Relaxed point defects in HfMo3Cl10 (C2/m)

Each is one defect in a periodic cell, named by the atoms that it adds and removes. Nearby atoms may have rearranged, and its site needn't be the most stable one. Unless it was free, the lattice is the bulk crystal's, which may come from another functional.

S in place of one Cl atom (Cl59Hf6Mo18S, charge -1), relaxed in r2SCAN+rVV10:
84
Lattice="-5.6501 0 11.1021 9.4007 0 11.1034 -7.5254 14.0819 -0.0007" pbc="T T T"
Mo -6.505 12.794 0.834
Cl -1.154 2.48 1.342
Cl -5.029 11.033 1.85
Cl -6.74 14.078 2.942
Cl -2.631 9.364 3.405
Cl -0.001 4.707 3.726
Hf -5.199 9.407 3.827
Cl 2.617 2.926 5.325
Cl -4.897 7.609 5.28
Cl -4.91 11.156 5.321
Cl -0.715 1.783 5.782
Cl -0.746 7.609 5.82
Cl -8.238 12.305 5.774
Hf -0.471 0 7.247
Hf -0.456 9.404 7.273
Cl 1.866 0.001 7.408
Cl -5.654 4.704 7.384
Cl -2.975 0 7.681
Cl -3.017 9.37 7.698
Cl 1.086 4.686 8.166
Cl -6.438 9.39 8.165
Cl -8.129 12.371 9.249
Cl -0.602 1.702 9.259
Cl -0.618 7.671 9.272
Cl -0.619 11.06 9.253
Mo -4.436 -0.001 9.715
Mo 3.049 4.682 9.691
Mo -4.476 9.396 9.69
Cl 2.997 2.203 9.756
Cl -4.509 2.485 9.764
Cl -4.53 6.914 9.759
Cl 2.995 7.164 9.758
Cl -4.528 11.875 9.752
Mo 0.878 3.386 10.267
Mo 0.88 5.977 10.27
Mo -6.646 8.101 10.27
Mo -6.647 10.692 10.265
Mo 0.895 12.788 10.268
Cl -1.14 4.684 10.849
Cl -8.665 9.396 10.849
Cl -1.143 14.08 10.829
Cl 4.887 4.679 11.353
Cl -2.639 9.401 11.354
S -10.224 14.079 11.365
Mo -4.629 1.282 11.938
Mo 2.864 3.386 11.934
Mo 2.868 5.976 11.934
Mo -4.658 8.105 11.934
Mo -4.661 10.695 11.932
Cl 0.745 2.205 12.444
Cl -6.771 6.916 12.448
Cl 0.755 7.166 12.447
Cl 0.721 11.596 12.441
Cl -6.78 11.877 12.44
Mo 0.696 4.683 12.513
Mo -6.829 9.399 12.512
Mo 0.701 14.079 12.505
Cl 4.358 1.699 12.939
Cl -3.16 6.419 12.936
Cl 4.37 7.659 12.937
Cl -3.17 12.385 12.936
Cl -3.152 3.041 12.957
Cl 2.66 4.682 14.036
Cl -4.864 9.401 14.035
Cl -0.756 4.721 14.508
Cl -0.792 14.079 14.518
Cl 1.891 0 14.795
Cl 1.874 9.371 14.83
Hf -3.324 4.673 14.93
Hf 4.225 0 14.959
Cl 4.47 1.784 16.419
Cl -3.024 6.471 16.383
Cl -3.058 12.298 16.419
Cl 1.134 2.924 16.884
Cl 1.129 6.47 16.924
Cl -6.393 11.155 16.884
Hf 1.42 4.674 18.377
Cl -3.779 9.376 18.487
Cl -1.141 4.706 18.801
Cl 2.954 0 19.266
Cl 1.258 3.019 20.357
Cl 1.255 6.408 20.376
Cl -2.634 11.595 20.863
Mo 2.77 1.291 21.373

S in place of one Cl atom (Cl59Hf6Mo18S, charge +1), loosely relaxed in r2SCAN+rVV10:
84
Lattice="-5.6501 0 11.1021 9.4007 0 11.1034 -7.5254 14.0819 -0.0007" pbc="T T T"
Mo -6.439 12.706 0.788
Cl -1.089 2.493 1.326
Cl -5.009 7.653 1.848
Cl -4.993 11.019 1.763
Cl 0.861 0.001 2.885
Cl -2.633 9.375 3.409
Cl 0.029 4.687 3.669
Hf -5.174 9.348 3.855
Cl 2.62 2.901 5.25
Cl -4.911 11.179 5.252
Cl -4.92 7.611 5.353
Cl -0.743 1.775 5.849
Cl -0.73 7.612 5.78
Cl -8.269 12.307 5.849
Hf -0.446 0 7.307
Hf -0.459 9.37 7.253
Cl 1.872 0.001 7.433
Cl -5.658 4.691 7.421
Cl -3.032 0 7.735
Cl -3.001 9.42 7.707
Cl 1.082 4.669 8.175
Cl -6.441 9.411 8.177
Cl -0.661 1.676 9.336
Cl -8.134 6.393 9.271
Cl -0.609 7.689 9.271
Cl -0.621 11.097 9.294
Cl -8.185 12.404 9.335
Mo -4.488 0 9.689
Cl -4.566 2.508 9.742
Mo 3.051 4.674 9.692
Mo -4.473 9.408 9.694
Cl 2.983 2.194 9.767
Cl -4.514 6.927 9.755
Cl 3.01 7.154 9.753
Cl -4.542 11.887 9.768
Mo 0.867 12.785 10.243
Mo 0.874 3.387 10.283
Mo 0.89 5.982 10.268
Mo -6.635 8.1 10.27
Mo -6.65 10.693 10.285
Cl -1.131 4.707 10.849
Cl 6.411 -0.001 10.854
Cl -8.655 9.375 10.851
Cl 4.891 4.676 11.354
Cl -2.635 9.405 11.356
S -2.726 0.001 11.556
Mo -4.564 1.378 11.891
Mo 2.871 3.387 11.938
Mo 2.879 5.977 11.933
Mo -4.647 8.105 11.934
Mo -4.655 10.695 11.94
Cl -6.755 6.91 12.443
Cl 0.77 7.172 12.441
Cl 0.788 11.589 12.43
Mo 8.287 0 12.472
Cl 0.755 2.212 12.466
Mo 0.705 4.694 12.517
Mo -6.82 9.388 12.519
Cl -6.77 11.87 12.467
Cl 4.39 1.686 12.92
Cl -3.117 3.064 12.863
Cl -3.135 12.395 12.92
Cl -3.134 6.43 12.952
Cl 2.672 4.685 14.035
Cl -4.853 9.398 14.037
Cl 6.845 0 14.445
Cl -0.757 4.709 14.51
Cl 1.918 -0.001 14.847
Cl 1.903 9.391 14.773
Hf 4.237 0 14.929
Hf -3.297 4.733 14.957
Cl 4.566 1.774 16.386
Cl -2.96 12.307 16.385
Cl -3.048 6.469 16.456
Cl 1.162 2.91 16.921
Cl 1.144 6.473 16.883
Cl -6.365 11.174 16.921
Hf 1.416 4.714 18.354
Cl -3.782 9.396 18.525
Cl -1.126 4.662 18.808
Cl 2.917 -0.001 19.26
Cl 1.255 2.984 20.393
Cl -2.689 11.574 20.845
Mo 2.741 1.297 21.345

S in place of one Cl atom (Cl59Hf6Mo18S, atomic moments summing to 0.9 μB), loosely relaxed in r2SCAN+rVV10:
84
Lattice="-5.6501 0 11.1021 9.4007 0 11.1034 -7.5254 14.0819 -0.0007" pbc="T T T"
Mo -6.496 12.739 0.809
Cl -1.15 2.484 1.326
Cl -5.026 7.657 1.838
Cl -5.031 11.025 1.797
Cl -6.709 14.077 2.904
Cl -2.642 9.38 3.399
Cl 0.005 4.691 3.692
Hf -5.194 9.375 3.835
Cl 2.609 2.914 5.286
Cl -4.919 7.61 5.313
Cl -4.919 11.168 5.279
Cl -0.742 1.78 5.814
Cl -0.744 7.601 5.792
Cl -8.264 12.312 5.803
Hf -0.462 0.001 7.275
Hf -0.466 9.378 7.253
Cl 1.865 0.002 7.407
Cl -5.663 4.695 7.398
Cl -3.012 0 7.715
Cl -3.014 9.387 7.694
Cl 1.082 4.677 8.167
Cl -6.442 9.394 8.165
Cl -0.63 1.684 9.294
Cl -0.618 7.683 9.267
Cl -0.631 11.086 9.256
Cl -8.158 12.384 9.281
Mo 3.047 4.678 9.689
Mo -4.478 9.397 9.688
Mo -12 14.08 9.7
Cl 2.99 2.198 9.759
Cl -4.556 2.494 9.751
Cl -4.527 6.916 9.755
Cl 2.998 7.159 9.753
Cl -4.535 11.876 9.751
Mo 0.865 12.785 10.25
Mo 0.875 3.386 10.272
Mo 0.879 5.979 10.266
Mo -6.646 8.096 10.265
Mo -6.65 10.689 10.267
Cl -1.14 4.691 10.845
Cl -8.665 9.385 10.844
Cl -1.143 14.079 10.833
Cl 4.885 4.678 11.351
Cl -2.641 9.4 11.351
S -10.261 14.079 11.453
Mo -4.619 1.336 11.915
Mo 2.865 3.385 11.935
Mo 2.868 5.975 11.931
Mo -4.658 8.104 11.931
Mo -4.66 10.694 11.931
Cl -6.77 6.915 12.444
Cl 0.754 7.165 12.442
Cl 0.725 11.588 12.423
Cl -6.778 11.874 12.444
Cl 0.748 2.206 12.452
Mo 0.696 4.685 12.511
Mo -6.829 9.394 12.509
Mo 0.71 14.077 12.484
Cl 4.373 1.693 12.932
Cl -3.153 3.048 12.906
Cl -3.154 6.419 12.941
Cl -3.157 12.39 12.927
Cl 2.659 4.683 14.034
Cl -4.865 9.399 14.032
Cl -0.767 4.704 14.503
Cl -0.743 14.077 14.482
Cl 1.88 9.384 14.796
Cl -5.629 14.08 14.819
Hf -3.319 4.703 14.94
Hf -3.303 14.08 14.94
Cl 4.509 1.775 16.403
Cl -3.046 6.47 16.416
Cl -3.016 12.303 16.402
Cl 1.142 2.92 16.893
Cl 1.133 6.474 16.895
Cl -6.386 11.154 16.889
Hf 1.41 4.697 18.358
Cl -3.789 9.382 18.5
Cl -1.138 4.684 18.799
Cl 2.923 0 19.26
Cl 1.246 2.992 20.364
Cl 1.257 6.392 20.372
Cl -2.68 11.584 20.848
Mo 2.74 1.292 21.355
